Relaxed structures: R-3c Al2O3(0001) on Cmce KO(111)

2 cells of Al2O3(0001) on 1 of KO(111), with [1-210] along [1-10]; the film is strained by +1.4% and −2.8% in the plane and +0.5% along its normal. The learned potential PET-MAD placed the film on the substrate, for up to three pairs of terminations. DFT then relaxed up to 6 Å on each side of the interface, with the rest of the substrate held and the rest of the film rigid, and the same atoms of each slab alone.

The interface (32 Al, 20 K and 68 O atoms), relaxed in r2SCAN+rVV10:
120
Lattice="4.8002 0 0 -0.175 8.017 0 0 0 48" pbc="T T F"
K 3.811 3.9 6.561
O 1.415 4.815 7.117
K 2.187 7.412 7.073
O 3.83 1.532 7.706
O 4.706 0.316 7.85
O 2.272 5.035 8.344
K 1.419 2.437 8.373
K -0.103 5.983 9.066
K 3.908 1.014 10.289
O 1.521 1.936 10.987
K 2.344 4.49 10.98
O 3.834 6.648 11.509
O -0.083 5.428 11.661
O 2.404 2.13 12.192
K 1.424 7.585 12.197
K 0.014 3.055 12.895
K 3.911 6.15 14.119
K 2.502 1.62 14.817
O 1.521 7.075 14.822
O 4.009 3.777 15.353
O 0.092 2.557 15.505
K 1.599 4.715 16.041
O 2.404 7.276 16.035
K 0.189 0.185 16.739
K 4.086 3.279 17.963
O 1.696 4.205 18.666
K 2.502 6.767 18.66
O 4.184 0.907 19.197
O 0.093 7.714 19.335
K 1.786 1.858 19.902
O 2.552 4.411 19.892
K 0.153 5.281 20.493
K 4.236 0.407 21.794
O 1.823 1.395 22.507
O 4.293 6.203 22.793
K 2.486 4.13 22.98
O 2.645 1.556 23.738
O -0.015 5.125 23.684
K 1.946 6.985 23.81
K 0.108 2.559 23.995
Al 4.653 5.423 25.528
Al 2.381 1.444 25.599
O 1.545 0.01 26.029
O 1.426 2.802 26.046
O 3.854 3.978 26.021
O 1.526 5.456 26
O 3.729 6.813 25.966
O 4.03 1.45 26.06
Al 4.769 0.058 26.938
Al 2.285 4.094 26.945
Al 4.695 2.761 27.247
Al 2.207 6.767 27.194
O 3.27 0.057 28.188
O 0.667 1.331 28.213
O 3.041 2.85 28.196
O 0.785 4.082 28.197
O 2.981 5.349 28.192
O 0.552 6.85 28.171
Al 4.643 5.413 29.049
Al 2.332 1.397 29.053
Al 4.752 0.104 29.527
Al 2.263 4.111 29.53
O 1.613 0.185 30.364
O 3.787 1.427 30.364
O 1.565 2.659 30.381
O 3.925 4.193 30.364
O 1.3 5.436 30.364
O 3.877 6.667 30.381
Al 4.706 2.751 31.218
Al 2.218 6.76 31.218
Al 2.308 1.432 31.691
Al 4.621 5.441 31.691
O 0.649 1.526 32.528
O 3.227 2.757 32.544
O 0.602 3.999 32.546
O 2.961 5.534 32.528
O 0.74 6.766 32.544
O 2.915 8.008 32.546
Al 4.755 0.072 33.388
Al 2.267 4.08 33.388
Al 4.69 2.776 33.86
Al 2.202 6.785 33.86
O 1.417 0.091 34.703
O 3.994 1.322 34.72
O 1.554 2.857 34.703
O 3.729 4.1 34.703
O 1.506 5.331 34.72
O 3.867 6.865 34.703
Al 2.335 1.415 35.557
Al 4.647 5.424 35.557
Al 4.738 0.096 36.03
Al 2.25 4.104 36.03
O 3.078 0.19 36.866
O 0.857 1.421 36.883
O 3.031 2.663 36.885
O 0.59 4.198 36.866
O 3.169 5.429 36.883
O 0.544 6.672 36.885
Al 4.693 2.745 37.731
Al 2.206 6.753 37.731
Al 2.312 1.446 38.183
Al 4.625 5.454 38.183
O 3.967 1.511 39.05
O 1.48 5.519 39.05
O 1.607 0.012 39.075
O 1.377 2.771 39.062
O 3.92 4.021 39.075
O 3.69 6.78 39.062
Al 4.737 0.085 40.067
Al 2.249 4.093 40.067
Al 4.665 2.768 40.325
Al 2.178 6.776 40.325
O 3.227 0.034 41.228
O 0.605 1.393 41.219
O 3.094 2.869 41.212
O 0.74 4.042 41.228
O 2.918 5.402 41.219
O 0.606 6.877 41.212
Al 2.278 1.413 41.427
Al 4.591 5.422 41.427

The strained slab of R-3c Al2O3(0001) alone (32 Al and 48 O atoms), relaxed in r2SCAN+rVV10:
80
Lattice="4.8002 0 0 -0.175 8.017 0 0 0 28.8" pbc="T T F"
Al 2.373 1.431 6.627
Al -0.114 5.439 6.627
O 4.048 1.447 6.802
O 1.423 2.811 6.791
O 3.868 3.983 6.81
O 1.561 5.456 6.803
O 3.736 6.819 6.792
O 1.381 7.992 6.81
Al 4.785 0.074 7.694
Al 2.297 4.083 7.694
Al 4.714 2.757 7.952
Al 2.227 6.766 7.953
O 3.043 2.829 8.947
O 0.555 6.837 8.946
O 3.274 0.071 8.96
O 0.682 1.329 8.973
O 0.786 4.079 8.96
O 2.995 5.337 8.972
Al 2.338 1.396 9.843
Al 4.651 5.405 9.843
Al 4.757 0.098 10.291
Al 2.269 4.106 10.291
O 1.619 0.179 11.141
O 3.794 1.421 11.141
O 3.931 4.187 11.141
O 1.306 5.43 11.141
O 1.571 2.653 11.158
O 3.884 6.661 11.158
Al 4.712 2.745 11.995
Al 2.224 6.754 11.995
Al 2.315 1.426 12.468
Al 4.627 5.435 12.468
O 0.655 1.52 13.304
O 3.234 2.751 13.321
O 0.608 3.993 13.322
O 2.967 5.528 13.304
O 0.746 6.76 13.321
O 2.921 8.002 13.322
Al 4.761 0.066 14.164
Al 2.273 4.074 14.164
Al 4.696 2.77 14.637
Al 2.208 6.779 14.637
O 1.423 0.085 15.48
O 4 1.316 15.497
O 1.56 2.851 15.48
O 3.735 4.094 15.48
O 1.513 5.325 15.497
O 3.873 6.859 15.48
Al 2.341 1.409 16.334
Al 4.654 5.418 16.334
Al 4.744 0.09 16.807
Al 2.256 4.098 16.807
O 3.084 0.184 17.643
O 0.596 4.192 17.643
O 0.863 1.415 17.66
O 3.038 2.657 17.661
O 3.175 5.423 17.66
O 0.55 6.666 17.661
Al 4.7 2.739 18.508
Al 2.212 6.748 18.508
Al 2.318 1.44 18.96
Al 4.631 5.448 18.96
O 3.973 1.505 19.826
O 1.383 2.765 19.838
O 1.486 5.513 19.826
O 3.696 6.774 19.838
O 1.613 0.006 19.852
O 3.926 4.015 19.852
Al 4.743 0.079 20.844
Al 2.255 4.087 20.844
Al 4.671 2.762 21.102
Al 2.184 6.77 21.102
O 3.233 0.028 22.005
O 0.611 1.387 21.996
O 3.1 2.863 21.989
O 0.746 4.036 22.005
O 2.924 5.396 21.996
O 0.613 6.871 21.989
Al 2.284 1.407 22.204
Al 4.597 5.416 22.204
